Relaxed structures from a DFT study of an O vacancy near the interface of amorphous HfO2 on amorphous InGa3Zn2O8

They can include metastable forms and reference structures, such as a clean host or a free molecule. Learned potentials proposed many of the starting structures, and made any amorphous part.

A reaction's end (Ga30H2Hf40In10O159Zn20, charge +2), relaxed in r2SCAN:
261
Lattice="11 0 0 0 11 0 0 0 25.96" pbc="T T T"
O 6.148 8.453 0.053
Ga 1.766 9.416 0.52
O 0.67 1.502 0.569
O 4.303 10.973 0.703
O 4.489 5.736 0.79
O 10.175 5.935 0.879
O 0.33 8.251 0.857
O 3.34 8.428 0.901
Zn 4.804 1.865 1.019
In 9.724 2.494 1.045
O 7.747 9.938 1.29
O 1.707 5.546 1.528
Zn 7.343 0.804 1.645
O 7.195 5.799 1.655
Zn 7.038 7.954 1.757
In 9.804 9.792 1.802
Zn 5.692 4.609 2.046
Ga 4.481 9.675 2.044
O 1.12 10.395 1.986
O 6.321 2.637 2.122
H 1.245 3.889 2.065
Ga 0.434 6.796 2.148
Ga 1.517 1.282 2.207
H 9.002 3.86 2.191
O 3.276 1.937 2.34
In 3.381 6.636 2.437
O 8.941 7.748 2.389
O 9.358 0.942 2.467
Ga 8.897 5.668 2.458
O 0.778 3.221 2.616
O 5.232 8.026 2.815
O 5.833 0.02 3.021
O 1.649 7.774 3.128
O 4.336 4.9 3.504
O 10.573 5.815 3.516
O 3.38 10.007 3.526
Zn 3.128 3.322 3.669
Ga 1.494 9.563 3.704
Zn 7.069 2.428 3.828
Zn 4.128 0.745 3.858
O 10.296 9.64 3.943
O 1.173 0.839 4.073
Ga 0.369 4.298 4.166
O 8.153 5.943 4.258
In 10.084 0.824 4.48
In 9.058 7.885 4.491
Ga 6.764 10.529 4.515
Ga 5.375 7.854 4.688
O 2.059 4.497 4.836
O 3.481 7.072 4.825
O 7.073 8.775 4.768
O 7.986 0.946 4.938
O 10.289 3.058 5.006
O 3.62 2.005 5.207
O 6.473 3.503 5.199
Ga 3.757 5.314 5.334
Ga 7.184 5.125 5.53
O 1.605 9.381 5.586
O 5.756 6.314 5.672
O 5.816 0.226 5.948
In 1.854 1.12 6.067
Ga 2.768 8.122 6.17
Zn 4.939 2.867 6.349
O 9.764 7.841 6.423
O 4.608 8.665 6.408
O 10.772 0.304 6.512
Zn 10.979 9.297 6.681
Ga 7.426 1.07 6.811
Ga 10.42 3.363 6.826
O 4.1 4.541 6.964
O 7.918 5.165 7.244
Ga 4.777 10.342 7.179
O 1.02 2.572 7.326
O 10.543 5.121 7.28
Zn 5.692 7.168 7.416
O 3.055 10.986 7.402
O 9.049 2.278 7.54
O 6.28 2.271 7.609
Ga 9.118 6.585 7.62
O 2.057 7.426 7.702
O 8.329 10.697 7.731
Ga 9.921 0.597 8.203
O 7.427 7.624 8.189
Zn 0.938 5.871 8.277
O 0.392 9.816 8.63
O 5.842 10.428 8.633
In 7.674 3.593 8.682
Ga 4.193 4.656 8.899
O 4.573 6.647 8.911
Ga 7.467 9.384 8.861
Ga 2.203 10.316 8.926
Zn 1.766 2.646 9.025
Zn 5.465 1.517 9.244
O 3.767 2.832 9.151
O 10.22 6.888 9.191
Ga 2.874 7.383 9.456
O 3.504 9.172 9.543
O 6.016 4.598 9.641
O 2.379 5.459 9.603
O 1.94 0.759 9.971
O 9.909 0.989 10.02
Ga 10.727 8.687 10.012
O 7.188 2.033 10.084
O 8.952 9.317 10.112
In 6.326 6.623 10.236
O 8.871 4.154 10.416
O 6.432 8.809 10.48
O 1.361 7.856 10.586
Ga 9.569 5.86 10.668
Ga 4.878 9.866 10.71
O 4.827 0.685 10.824
O 1.142 3.131 10.76
Ga 8.317 0.92 11.018
Zn 0.484 0.438 11.149
In 3.292 1.983 11.23
O 8.169 6.858 11.173
Ga 1.846 4.789 11.442
Zn 7.217 3.47 11.546
O 3.566 4.026 11.648
O 10.976 5.312 11.685
Ga 7.966 8.795 11.694
O 0.072 9.59 11.846
O 5.06 6.679 11.885
In 10.264 3.143 12.026
O 7.702 10.663 12.203
O 4.507 9.341 12.404
O 8.339 2.1 12.495
Ga 4.73 5.053 12.545
Ga 1.134 8.031 12.493
O 10.95 1.281 12.808
O 2.107 6.312 12.816
O 2.773 0.91 12.926
O 6.255 4.142 12.979
Zn 5.697 8.043 13.207
O 1.288 3.71 13.315
O 10.584 7.394 13.398
O 7.598 8.223 13.382
Zn 10.354 10.396 13.463
Zn 3.442 10.204 13.638
O 9.706 4.186 13.821
Hf 0.244 5.512 13.877
Hf 7.397 0.804 14.083
Hf 1.529 1.919 14.105
O 2.093 8.608 14.059
O 4.293 5.222 14.384
Zn 8.916 7.42 14.538
O 5.703 2.024 14.695
Hf 3.173 6.913 14.711
O 8.909 10.671 14.728
Hf 5.759 4.014 15.043
O 4.913 7.926 14.974
O 0.533 10.822 15.04
O 6.107 10.609 15.245
O 8.433 2.13 15.336
O 1.658 5.655 15.37
O 2.994 2.409 15.492
O 3.286 10.554 15.531
O 7.349 5.055 15.607
O 10.074 5.941 15.62
O 0.343 2.233 15.742
Hf 9.15 4.064 15.827
Hf 9.921 0.849 16.096
Hf 4.582 0.974 16.097
Hf 1.548 9.463 16.146
O 7.938 7.851 16.16
Hf 6.163 8.859 16.403
O 2.688 7.67 16.597
O 10.982 8.107 16.692
O 5.401 3.975 17.026
Hf 1.814 2.994 17.143
O 10.96 4.13 17.082
Hf 0.685 6.211 17.081
O 10.125 10.384 17.487
O 5.944 1.23 17.581
O 5.479 7.201 17.56
O 8.446 4.28 17.746
Hf 9.128 8.494 17.721
Hf 6.856 5.637 17.789
O 9.511 1.843 17.873
O 3.488 1.873 17.878
O 4.93 9.739 17.884
O 7.492 9.712 17.857
O 2.126 10.08 17.901
O 2.187 4.819 18.02
Hf 3.688 8.088 18.416
O 1.04 1.787 18.562
O 8.242 6.854 18.693
Hf 5.265 2.855 18.773
Hf 10.056 3.654 18.915
O 10.759 5.767 18.929
O 1.654 7.509 18.977
Hf 10.053 0.423 19.237
Hf 6.389 10.942 19.155
Hf 2.671 0.497 19.296
O 6.091 4.768 19.425
O 10.13 8.438 19.527
O 3.837 6.458 19.656
O 6.903 2.111 19.776
Hf 1.783 5.616 19.914
O 4.626 0.939 19.977
O 3.266 9.428 20.075
O 8.329 10.813 20.084
O 0.755 10.8 20.187
O 0.741 3.895 20.35
O 8.884 4.543 20.322
O 9.862 2.081 20.448
O 4.166 3.447 20.409
Hf 9.456 6.526 20.449
Hf 0.962 8.78 20.465
O 6.098 9.72 20.842
O 2.376 1.557 21.142
Hf 4.741 5.326 21.141
Hf 7.585 3.269 21.249
O 0.399 6.812 21.282
O 8.022 7.684 21.325
Hf 0.578 2.258 21.505
O 2.667 5.615 21.745
Hf 8.016 9.642 21.748
Hf 4.364 9.052 21.847
O 10.19 9.45 21.896
Hf 4.226 1.996 21.956
O 6.627 4.918 21.985
O 5.247 7.174 22.023
O 2.275 8.479 22.114
O 6.232 2.144 22.508
O 4.303 10.957 22.538
O 9.111 5.764 22.576
O 8.714 2.763 22.88
O 4.251 3.955 22.876
Hf 7.179 6.702 22.94
Hf 1.645 6.816 23.034
O 0.551 3.415 23.135
O 0.38 0.93 23.247
O 6.983 8.771 23.402
O 8.568 10.767 23.433
Hf 10.567 10.165 23.664
Hf 9.72 4.285 23.758
O 3.205 1.711 24.002
O 0.395 8.29 24.001
O 4.151 8.917 24.043
Hf 7.127 2.215 24.38
O 0.257 5.836 24.418
O 3.037 6.306 24.448
O 5.742 5.964 24.489
Hf 3.974 10.876 24.562
Hf 1.319 2.077 24.693
Hf 4.161 4.442 24.742
O 6.097 0.337 24.752
O 8.302 6.921 24.782
O 8.06 4.001 24.951
O 1.923 10.52 25.037
Hf 7.45 9.872 25.081
Hf 10.134 7.403 25.318
O 5.45 3.002 25.444
O 2.354 3.771 25.415
Hf 4.547 7.441 25.358
O 9.542 9.466 25.415
O 10.708 3.538 25.506
Zn 7.246 5.53 25.738
O 8.259 1.383 25.89
Ga 0.958 4.92 25.916

A reaction's end (Ga30H2Hf40In10O159Zn20, charge +2), relaxed in r2SCAN:
261
Lattice="11 0 0 0 11 0 0 0 25.96" pbc="T T T"
O 6.25 8.408 0.022
Ga 0.899 4.831 0.126
O 0.773 1.321 0.369
Ga 1.772 9.378 0.537
O 4.288 0.02 0.674
O 4.539 5.787 0.792
In 9.893 2.191 0.904
O 0.435 8.112 0.868
O 3.41 8.476 0.915
Zn 4.756 1.906 0.962
O 10.222 5.866 0.954
O 7.702 9.988 1.304
O 1.83 5.472 1.64
Zn 7.306 0.851 1.653
O 7.281 5.681 1.694
Zn 7.001 8.095 1.794
In 9.787 9.798 1.807
Zn 5.695 4.614 2.049
O 1.022 10.383 1.955
O 6.299 2.633 2.091
Ga 4.459 9.8 2.081
Ga 1.421 1.31 2.181
O 3.162 2.066 2.219
Ga 0.541 6.738 2.232
O 0.413 2.988 2.394
O 8.893 7.837 2.409
O 9.304 0.915 2.453
H 8.347 3.662 2.525
Ga 8.913 5.926 2.519
In 3.474 6.795 2.454
Zn 2.707 3.891 2.674
O 5.227 8.121 2.869
O 5.752 0.119 3.032
H 8.896 3.525 3.028
O 1.689 7.829 3.156
O 4.285 4.935 3.386
O 10.568 5.726 3.49
O 3.312 10.16 3.481
Ga 1.47 9.646 3.73
Zn 3.966 0.984 3.782
Zn 6.865 2.391 3.875
Ga 0.254 4.065 3.935
O 10.24 9.669 3.96
O 1.146 0.774 4.077
O 8.188 6.054 4.307
In 10.041 0.827 4.502
O 1.964 4.316 4.505
Ga 6.664 10.587 4.521
In 8.99 8.021 4.586
Ga 5.367 7.848 4.744
O 7.033 8.848 4.755
O 7.929 0.971 4.931
O 3.469 6.94 4.856
O 10.175 3.016 4.997
O 6.412 3.585 5.183
Ga 3.537 5.088 5.176
O 3.621 1.967 5.326
Ga 7.2 5.165 5.539
O 1.583 9.309 5.579
O 5.853 6.388 5.716
O 5.809 0.227 6.008
In 1.851 1.181 6.07
Ga 2.734 8.033 6.151
Zn 4.905 2.897 6.37
O 4.55 8.669 6.376
O 10.769 0.312 6.529
O 9.736 7.893 6.487
Zn 0.017 9.301 6.732
Ga 7.4 1.068 6.828
Ga 10.377 3.399 6.805
O 3.982 4.571 6.886
O 7.936 5.152 7.248
Ga 4.713 10.344 7.177
O 0.987 2.635 7.304
O 10.527 5.149 7.271
Zn 5.652 7.174 7.436
O 2.995 10.965 7.411
O 9.034 2.287 7.546
O 6.271 2.299 7.608
Ga 9.101 6.591 7.64
O 2.003 7.44 7.719
O 8.306 10.709 7.757
Ga 9.904 0.611 8.209
O 7.401 7.617 8.218
Zn 0.906 5.871 8.297
O 5.793 10.403 8.634
In 7.657 3.599 8.691
O 0.362 9.827 8.666
Ga 4.148 4.677 8.846
O 4.527 6.659 8.909
Ga 7.438 9.384 8.868
Ga 2.174 10.321 8.942
Zn 1.729 2.665 9.009
O 3.734 2.854 9.114
Zn 5.44 1.532 9.226
O 10.193 6.887 9.215
Ga 2.835 7.392 9.462
O 5.978 4.619 9.582
O 2.351 5.463 9.604
O 3.463 9.175 9.575
O 1.908 0.781 9.966
O 9.887 1.002 10.03
Ga 10.697 8.687 10.03
O 7.16 2.04 10.096
O 8.926 9.322 10.13
In 6.303 6.623 10.226
O 8.848 4.157 10.432
O 6.411 8.809 10.488
O 1.329 7.847 10.597
Ga 9.543 5.864 10.691
Ga 4.86 9.876 10.7
O 4.794 0.697 10.797
O 1.126 3.142 10.758
Ga 8.292 0.918 11.018
Zn 0.461 0.445 11.151
In 3.266 1.995 11.209
O 8.138 6.855 11.193
Ga 1.835 4.799 11.438
Zn 7.219 3.462 11.564
O 3.552 4.029 11.643
O 10.962 5.314 11.692
Ga 7.939 8.797 11.702
O 5.05 6.682 11.887
O 0.064 9.598 11.853
In 10.259 3.14 12.023
O 7.668 10.669 12.208
O 4.511 9.36 12.406
O 8.341 2.093 12.501
Ga 4.719 5.053 12.538
Ga 1.128 8.038 12.499
O 10.957 1.288 12.821
O 2.101 6.319 12.814
O 2.782 0.925 12.923
O 6.243 4.142 12.977
Zn 5.686 8.049 13.206
O 1.291 3.72 13.316
O 10.579 7.401 13.403
O 7.587 8.236 13.397
Zn 10.358 10.397 13.47
Zn 3.441 10.218 13.636
O 9.707 4.186 13.817
Hf 0.242 5.517 13.875
Hf 7.4 0.799 14.085
Hf 1.543 1.934 14.101
O 2.095 8.613 14.061
O 4.289 5.224 14.38
Zn 8.915 7.431 14.539
O 5.714 2.024 14.698
Hf 3.176 6.917 14.706
O 8.91 10.666 14.73
Hf 5.752 4.015 15.04
O 4.915 7.929 14.98
O 0.534 10.807 15.042
O 8.448 2.13 15.334
O 6.112 10.609 15.257
O 1.662 5.658 15.363
O 3.013 2.422 15.495
O 3.292 10.562 15.533
O 7.345 5.056 15.6
O 10.077 5.943 15.62
O 0.372 2.213 15.751
Hf 9.146 4.069 15.816
Hf 9.931 0.847 16.092
Hf 4.594 0.975 16.1
Hf 1.556 9.461 16.145
O 7.947 7.849 16.169
Hf 6.172 8.857 16.409
O 2.692 7.665 16.598
O 10.991 8.105 16.696
O 5.411 3.967 17.027
Hf 1.829 2.99 17.144
O 10.97 4.124 17.068
Hf 0.696 6.209 17.074
O 10.138 10.38 17.485
O 5.956 1.217 17.59
O 5.484 7.195 17.558
O 8.451 4.277 17.736
Hf 9.143 8.491 17.728
Hf 6.866 5.64 17.785
O 9.523 1.837 17.869
O 3.501 1.869 17.884
O 4.946 9.727 17.905
O 7.507 9.709 17.869
O 2.149 10.074 17.9
O 2.2 4.82 18.013
Hf 3.694 8.085 18.413
O 1.049 1.779 18.567
O 8.254 6.851 18.692
Hf 5.287 2.848 18.77
Hf 10.065 3.651 18.896
O 10.771 5.766 18.915
O 1.668 7.509 18.985
Hf 10.081 0.419 19.229
Hf 6.416 10.936 19.174
Hf 2.686 0.489 19.296
O 6.105 4.769 19.421
O 10.15 8.439 19.536
O 3.854 6.462 19.665
O 6.923 2.1 19.776
Hf 1.802 5.617 19.909
O 4.643 0.928 19.984
O 3.271 9.418 20.087
O 8.365 10.806 20.096
O 0.78 10.798 20.185
O 0.751 3.895 20.326
O 8.893 4.539 20.301
O 9.861 2.082 20.442
O 4.194 3.441 20.406
Hf 9.482 6.515 20.437
Hf 0.984 8.775 20.49
O 6.143 9.726 20.882
O 2.39 1.576 21.13
Hf 4.769 5.321 21.136
Hf 7.622 3.259 21.243
O 0.422 6.793 21.276
O 8.064 7.682 21.326
Hf 0.583 2.263 21.477
O 2.685 5.591 21.742
Hf 4.393 9.034 21.837
Hf 8.09 9.632 21.765
Hf 4.245 1.981 21.939
O 10.266 9.459 21.911
O 6.657 4.902 21.985
O 5.301 7.165 22.014
O 2.3 8.441 22.143
O 6.251 2.132 22.498
O 9.149 5.743 22.545
O 4.276 10.944 22.519
O 8.726 2.771 22.894
O 4.264 3.945 22.874
Hf 7.226 6.689 22.938
Hf 1.653 6.769 23.045
O 0.541 3.445 23.102
O 0.443 0.924 23.218
O 7.105 8.748 23.437
O 8.664 10.744 23.465
Hf 10.66 10.147 23.697
Hf 9.714 4.305 23.785
O 3.231 1.702 24.001
O 0.352 8.211 23.966
O 4.269 8.904 24.014
Hf 7.115 2.22 24.365
O 3.098 6.334 24.425
O 0.31 5.783 24.514
O 5.783 5.954 24.484
Hf 3.96 10.838 24.541
Hf 1.361 2.151 24.603
O 6.1 0.327 24.718
Hf 4.168 4.476 24.723
O 8.388 6.791 24.779
O 1.948 10.306 24.945
O 8.069 3.963 24.984
Hf 7.5 9.922 25.088
O 5.454 3.025 25.424
Hf 4.612 7.449 25.355
Hf 10.184 7.363 25.351
O 10.703 3.482 25.505
O 2.368 3.805 25.454
O 9.609 9.449 25.498
O 8.26 1.296 25.84
Zn 7.256 5.511 25.762

A reaction's end (Ga30H2Hf40In10O159Zn20, charge +2), relaxed in HSE06:
261
Lattice="11 0 0 0 11 0 0 0 25.96" pbc="T T T"
Ga 0.908 4.839 0.102
O 6.241 8.395 0.051
O 0.701 1.353 0.434
Ga 1.766 9.382 0.549
O 4.243 0.006 0.667
O 4.63 5.794 0.844
O 0.378 8.161 0.912
O 3.392 8.469 0.919
Zn 4.742 1.885 0.967
O 10.221 5.89 0.972
In 9.859 2.337 1.087
O 7.737 10.059 1.253
Zn 7.282 0.899 1.627
H 7.712 4.209 1.552
O 7.439 5.14 1.639
O 1.839 5.498 1.6
In 9.81 9.806 1.787
Zn 6.947 8.364 1.875
O 1.079 10.378 1.979
O 6.256 2.598 2.141
Zn 5.514 4.444 2.099
Ga 4.41 9.815 2.099
Ga 1.426 1.289 2.201
O 3.156 2.062 2.221
Ga 0.577 6.747 2.23
O 8.759 7.787 2.34
O 9.406 0.82 2.48
O 0.521 3.031 2.458
Ga 8.964 5.911 2.529
In 3.498 6.775 2.473
H 8.806 3.359 2.61
Zn 2.577 3.862 2.721
O 5.198 8.123 2.883
O 5.742 0.06 2.961
O 1.749 7.818 3.136
O 4.181 4.918 3.41
O 10.596 5.77 3.505
O 3.325 10.179 3.527
Zn 7.574 2.735 3.7
Ga 1.507 9.626 3.74
Zn 4.04 1.027 3.75
O 10.257 9.577 3.916
Ga 0.186 4.077 3.982
O 1.156 0.757 4.107
O 8.175 6.065 4.251
In 10.082 0.75 4.523
Ga 6.69 10.694 4.465
O 1.89 4.327 4.587
In 8.956 8.023 4.565
O 7.042 8.929 4.661
Ga 5.386 7.907 4.754
O 7.999 0.991 4.917
O 3.489 6.927 4.902
O 10.158 2.997 5.033
O 6.559 3.6 5.025
Ga 3.458 5.083 5.207
O 3.653 1.992 5.301
Ga 7.217 5.192 5.533
O 1.571 9.262 5.576
O 5.939 6.473 5.711
O 5.842 0.262 5.978
In 1.896 1.224 6.058
Zn 5.054 2.918 6.193
Ga 2.753 8.036 6.165
O 4.562 8.701 6.361
O 10.784 0.296 6.542
O 9.709 7.89 6.464
Zn 0.018 9.281 6.741
Ga 7.438 1.094 6.793
Ga 10.402 3.393 6.827
O 4.089 4.559 6.849
Ga 4.738 10.382 7.137
O 7.954 5.161 7.238
O 1.008 2.619 7.316
O 10.538 5.141 7.29
Zn 5.662 7.193 7.44
O 3.008 10.971 7.385
O 6.314 2.334 7.565
O 9.059 2.296 7.569
Ga 9.105 6.602 7.643
O 2.027 7.433 7.726
O 8.308 10.727 7.75
Ga 9.903 0.616 8.202
O 7.41 7.63 8.225
Zn 0.905 5.891 8.316
O 5.801 10.414 8.601
In 7.673 3.613 8.69
O 0.396 9.81 8.671
Ga 4.19 4.674 8.807
O 4.536 6.661 8.904
Ga 7.444 9.399 8.855
Ga 2.196 10.333 8.926
Zn 1.759 2.662 9.023
O 3.756 2.874 9.136
Zn 5.46 1.557 9.194
O 10.194 6.89 9.219
Ga 2.845 7.391 9.465
O 6.003 4.645 9.557
O 2.368 5.461 9.605
O 3.463 9.177 9.582
O 1.935 0.783 9.967
O 9.891 0.983 10.021
Ga 10.714 8.692 10.034
O 7.167 2.062 10.092
O 8.937 9.321 10.12
In 6.308 6.636 10.225
O 8.854 4.167 10.434
O 6.415 8.826 10.472
O 1.336 7.832 10.605
Ga 9.547 5.868 10.696
Ga 4.862 9.884 10.692
O 4.806 0.702 10.762
O 1.118 3.148 10.762
Ga 8.301 0.944 11.011
Zn 0.469 0.451 11.136
In 3.298 1.993 11.209
O 8.141 6.865 11.175
Ga 1.841 4.798 11.425
Zn 7.255 3.481 11.578
O 3.541 4.015 11.679
O 10.966 5.318 11.701
Ga 7.941 8.818 11.679
O 0.084 9.594 11.848
O 5.073 6.665 11.89
In 10.288 3.146 12.05
O 7.68 10.694 12.198
O 4.525 9.368 12.397
O 8.378 2.104 12.495
Ga 4.723 5.043 12.543
Ga 1.136 8.028 12.501
O 10.995 1.288 12.823
O 2.107 6.314 12.824
O 2.817 0.946 12.928
O 6.235 4.121 12.987
Zn 5.695 8.054 13.199
O 1.286 3.719 13.333
O 10.595 7.401 13.415
O 7.598 8.254 13.367
Zn 10.395 10.412 13.468
Zn 3.447 10.218 13.628
O 9.716 4.193 13.829
Hf 0.256 5.517 13.882
Hf 7.422 0.796 14.089
Hf 1.57 1.938 14.106
O 2.109 8.607 14.062
O 4.303 5.226 14.386
Zn 8.924 7.465 14.52
O 5.739 2.02 14.718
Hf 3.188 6.914 14.71
O 8.933 10.675 14.723
O 4.929 7.924 14.978
Hf 5.755 4.01 15.05
O 0.543 10.789 15.061
O 8.48 2.124 15.338
O 6.133 10.609 15.268
O 1.673 5.667 15.371
O 3.036 2.425 15.505
O 3.304 10.566 15.531
O 7.347 5.042 15.621
O 10.096 5.93 15.633
O 0.408 2.192 15.763
Hf 9.154 4.07 15.824
Hf 9.952 0.839 16.099
Hf 4.61 0.968 16.105
O 7.972 7.871 16.158
Hf 1.581 9.446 16.151
Hf 6.183 8.845 16.415
O 2.716 7.664 16.602
O 0.011 8.095 16.718
O 5.425 3.959 17.044
O 10.975 4.104 17.078
Hf 0.695 6.187 17.078
Hf 1.84 2.974 17.153
O 10.125 10.372 17.495
O 5.959 1.203 17.605
O 5.506 7.18 17.562
O 8.465 4.267 17.749
Hf 9.152 8.48 17.734
Hf 6.869 5.61 17.802
O 9.547 1.83 17.879
O 3.51 1.857 17.887
O 4.958 9.705 17.911
O 7.506 9.684 17.884
O 2.174 10.055 17.906
O 2.191 4.809 18.019
Hf 3.705 8.069 18.42
O 1.068 1.754 18.571
O 8.267 6.834 18.692
Hf 5.29 2.828 18.783
Hf 10.074 3.641 18.912
O 10.784 5.748 18.934
O 1.682 7.495 19.001
Hf 10.095 0.415 19.235
Hf 6.418 10.917 19.176
Hf 2.686 0.477 19.3
O 6.121 4.735 19.442
O 10.156 8.416 19.549
O 3.855 6.423 19.651
O 6.919 2.084 19.798
Hf 1.803 5.604 19.916
O 4.639 0.92 19.99
O 3.289 9.393 20.097
O 8.375 10.794 20.093
O 0.791 10.769 20.179
O 0.762 3.881 20.344
O 8.906 4.522 20.326
O 4.196 3.43 20.414
Hf 9.485 6.506 20.44
O 9.894 2.065 20.452
Hf 0.987 8.758 20.495
O 6.149 9.73 20.888
O 2.388 1.557 21.141
Hf 4.758 5.313 21.137
Hf 7.593 3.268 21.256
O 0.423 6.786 21.293
O 8.068 7.681 21.326
Hf 0.592 2.261 21.508
O 2.688 5.608 21.755
Hf 4.4 9.038 21.845
Hf 8.094 9.633 21.76
Hf 4.242 1.969 21.944
O 10.263 9.454 21.926
O 6.639 4.913 21.993
O 5.295 7.17 21.989
O 2.295 8.443 22.154
O 6.24 2.149 22.519
O 4.291 10.944 22.538
O 9.133 5.754 22.573
O 8.709 2.776 22.901
O 4.24 3.93 22.87
Hf 7.213 6.699 22.918
O 0.526 3.43 23.137
Hf 1.646 6.781 23.057
O 0.427 0.921 23.241
O 7.066 8.752 23.412
O 8.65 10.73 23.473
Hf 10.655 10.141 23.709
Hf 9.705 4.299 23.796
O 3.194 1.69 24.022
O 0.359 8.215 24.003
O 4.251 8.904 24.03
Hf 7.119 2.247 24.393
O 0.287 5.795 24.521
O 5.728 5.98 24.454
O 3.07 6.328 24.475
Hf 3.942 10.848 24.552
Hf 1.315 2.13 24.659
Hf 4.144 4.466 24.703
O 6.114 0.336 24.759
O 8.35 6.854 24.804
O 8.023 4.035 24.939
O 1.923 10.328 24.968
Hf 7.486 9.894 25.061
O 5.434 3.045 25.432
O 2.356 3.792 25.448
Hf 10.164 7.369 25.373
Hf 4.585 7.463 25.375
O 10.678 3.503 25.545
O 9.596 9.446 25.484
Zn 7.176 5.583 25.697
O 8.272 1.456 25.907
